Relaxed surfaces of TaVO4 (I-4m2)

Miller indices refer to the conventional cell with roughly a = 3.9 Å, c = 9.8 Å. A slab's termination, or an adsorbate's site, needn't be the most stable one. Unless it was free, the lattice is the bulk crystal's, which may come from another functional.

A (101) slab (24 O, 6 Ta and 6 V atoms), relaxed in r2SCAN with the first 12 atoms held:
36
Lattice="3.8722 0 0 0 10.4306 0 0 0 24.5857" pbc="T T F"
O 1.936 0.434 11.065
O 0 5.65 11.065
Ta 1.936 2.268 11.829
Ta 0 7.484 11.829
O 0 2.563 11.996
O 1.936 7.778 11.996
O 1.936 4.147 12.506
O 0 9.362 12.506
V 0 4.525 12.752
V 1.936 9.74 12.752
O 1.936 1.235 13.521
O 0 6.45 13.521
O 1.936 2.151 7.35
O 0 7.367 7.35
O 0 4.152 8.137
O 1.936 9.368 8.137
Ta 1.936 3.69 8.291
Ta 0 8.905 8.291
O 0 0.505 8.78
O 1.936 5.72 8.78
V 1.936 0.819 9.059
V 0 6.034 9.059
O 1.936 2.769 9.9
O 0 7.985 9.9
O 0 4.184 14.634
O 1.936 9.399 14.634
Ta 1.936 0.787 15.536
Ta 0 6.002 15.536
O 0 1.165 15.566
O 1.936 6.381 15.566
O 1.936 2.625 16.343
V 0 3.148 16.257
O 0 7.84 16.343
V 1.936 8.364 16.257
O 0 4.851 17.019
O 1.936 10.066 17.02

A (100) slab (24 O, 6 Ta and 6 V atoms), relaxed in r2SCAN with the first 12 atoms held:
36
Lattice="3.8722 0 0 0 9.6633 0 0 0 24.7744" pbc="T T F"
O 1.936 2.822 11.404
Ta 1.936 4.809 11.427
O 1.936 6.804 11.352
V 0 7.247 11.438
O 0 9.32 11.431
O 0 5.145 11.472
O 0 1.968 13.303
O 1.936 0.308 13.423
V 1.936 2.41 13.389
O 1.936 4.483 13.382
O 0 7.649 13.355
Ta 0 9.636 13.378
O 1.936 6.801 7.186
O 1.936 2.983 7.337
O 0 5.134 7.345
O 0 9.144 7.548
Ta 1.936 4.753 7.627
V 0 7.279 7.561
O 0 1.996 9.335
Ta 0 9.628 9.356
O 1.936 0.336 9.492
V 1.936 2.398 9.468
O 1.936 4.536 9.468
O 0 7.612 9.472
O 1.936 2.767 15.292
O 0 5.155 15.336
V 0 7.215 15.347
Ta 1.936 4.794 15.433
O 1.936 6.824 15.42
O 0 9.368 15.352
V 1.936 2.412 17.223
O 1.936 4.271 17.238
Ta 0 9.542 17.192
O 0 7.75 17.419
O 1.936 0.253 17.523
O 0 1.933 17.544

A (112) slab (40 O, 10 Ta and 10 V atoms), relaxed in r2SCAN with the first 20 atoms held:
60
Lattice="5.4971 0 0 0.0595 11.126 0 0 0 26.4869" pbc="T T F"
O 2.822 3.114 11.777
O 2.852 8.677 11.777
O 1.376 0.392 11.875
O 1.406 5.955 11.875
O 4.098 0.949 12.224
O 0.038 3.835 12.229
O 4.127 6.512 12.224
O 0.068 9.398 12.229
V 4.125 2.788 13.242
Ta 5.523 5.554 13.225
V 4.155 8.351 13.242
Ta 5.552 11.117 13.224
O 0.052 1.752 14.164
O 0.082 7.315 14.164
O 4.134 4.593 14.263
O 4.163 10.156 14.262
O 2.765 2.473 14.616
O 1.358 5.149 14.612
O 2.796 8.036 14.616
O 1.388 10.713 14.611
O 5.403 1.137 7.467
O 4.298 3.854 7.51
O 5.433 6.7 7.467
O 4.328 9.417 7.51
Ta 5.37 2.675 8.519
V 4.364 5.453 8.475
Ta 5.4 8.238 8.519
V 4.394 11.016 8.476
O 0.187 4.525 9.444
O 0.216 10.088 9.444
O 4.214 1.819 9.647
O 4.244 7.382 9.647
O 1.51 2.378 9.668
O 1.54 7.94 9.669
O 2.878 5.279 9.78
O 2.908 10.842 9.781
V 1.459 4.161 10.801
V 1.489 9.724 10.801
Ta 2.702 1.364 10.864
Ta 2.732 6.927 10.864
V 1.435 1.405 15.634
Ta 2.714 4.194 15.589
V 1.464 6.968 15.634
Ta 2.743 9.757 15.589
O 2.842 0.302 16.651
O 2.872 5.865 16.651
O 1.531 3.17 16.798
O 4.213 3.735 16.817
O 1.56 8.733 16.798
O 4.243 9.299 16.816
O 0.14 1.057 16.966
O 0.169 6.62 16.966
Ta 5.384 2.893 17.936
Ta 5.414 8.456 17.936
V 4.33 0.13 17.956
V 4.359 5.693 17.956
O 4.315 1.714 18.95
O 4.344 7.277 18.95
O 5.423 4.449 18.966
O 5.453 10.012 18.966

A (213) slab (56 O, 14 Ta and 14 V atoms), relaxed in r2SCAN with the first 34 atoms held:
84
Lattice="8.6718 0 0 -1.6914 10.9968 0 0 0 26.4306" pbc="T T F"
O 4.394 4.451 11.325
O 3.548 9.95 11.326
Ta 0.056 4.167 11.474
Ta -0.79 9.666 11.474
V 1.787 1.612 11.877
V 0.942 7.11 11.877
O 6.107 1.239 12.043
O 5.261 6.737 12.043
O 0.02 2.38 12.364
O 7.018 4.307 12.435
O -0.826 7.878 12.364
O 6.173 9.805 12.435
O 0.936 5.283 12.856
O 0.09 10.782 12.857
Ta 5.27 4.999 13.005
Ta 4.424 10.497 13.005
V 7.001 2.443 13.408
V 6.155 7.942 13.408
O 2.649 2.07 13.574
O 1.803 7.569 13.574
O 5.234 3.212 13.895
O 4.388 8.71 13.895
O 3.56 5.138 13.966
O 2.715 10.637 13.966
O 6.995 0.616 14.388
O 6.15 6.115 14.387
Ta 2.657 0.332 14.536
Ta 1.812 5.831 14.536
V 3.543 3.275 14.939
V 2.697 8.773 14.939
O 7.863 2.902 15.105
O 7.017 8.4 15.105
O 1.775 4.043 15.426
O 0.93 9.542 15.426
O 7.042 4.098 7.502
O 6.196 9.596 7.502
O -0.205 1.576 7.82
O -1.051 7.074 7.82
Ta 7.002 2.534 8.51
Ta 6.157 8.032 8.51
V 7.572 5.455 8.756
V 6.726 10.953 8.756
O 3.325 4.889 8.952
O 2.479 10.387 8.952
O 5.048 2.524 9.092
O 4.202 8.022 9.093
O 6.737 0.624 9.317
O 5.892 6.123 9.317
O 7.692 3.474 9.929
O 6.846 8.972 9.929
Ta 3.564 3.437 10.001
Ta 2.718 8.936 10.001
V 5.111 0.775 10.295
V 4.266 6.274 10.295
O 0.818 0.287 10.403
O -0.028 5.785 10.403
O 3.375 1.501 10.779
O 1.742 3.411 10.777
O 2.529 6.999 10.779
O 0.897 8.91 10.777
O 0.918 0.36 15.417
O 0.072 5.859 15.417
O 3.391 1.455 16.009
O 2.545 6.953 16.009
Ta 7.992 1.167 16.107
Ta 7.146 6.665 16.107
V 0.042 3.991 16.408
V -0.804 9.49 16.408
O 4.407 3.722 16.551
O 3.562 9.221 16.551
O 6.19 1.286 16.909
O 5.344 6.784 16.909
O 7.101 4.956 17.168
O 6.255 10.454 17.168
O 0.148 2.361 17.315
O -0.698 7.86 17.315
Ta 4.587 1.894 17.571
Ta 3.742 7.393 17.571
V 5.191 4.793 17.909
V 4.345 10.291 17.909
O 4.499 0.294 18.526
O 3.654 5.793 18.526
O 5.078 3.177 18.857
O 4.233 8.675 18.857
